Relaxed surfaces of TaIrNi4Bi2 (P4/mmm)

Miller indices refer to the conventional cell with roughly a = 3.7 Å, c = 10.8 Å. A slab's termination, or an adsorbate's site, needn't be the most stable one. Unless it was free, the lattice is the bulk crystal's, which may come from another functional.

A (001) slab (2 Bi, 1 Ir, 4 Ni and 1 Ta atoms), relaxed in r2SCAN:
8
Lattice="3.6847 0 0 0 3.6847 0 0 0 22.4259" pbc="T T F"
Bi 1.842 1.842 7.444
Ni 1.842 0 9.339
Ni 0 1.842 9.339
Ta 0 0 11.213
Ir 1.842 1.842 11.213
Ni 1.842 0 13.087
Ni 0 1.842 13.087
Bi 1.842 1.842 14.982
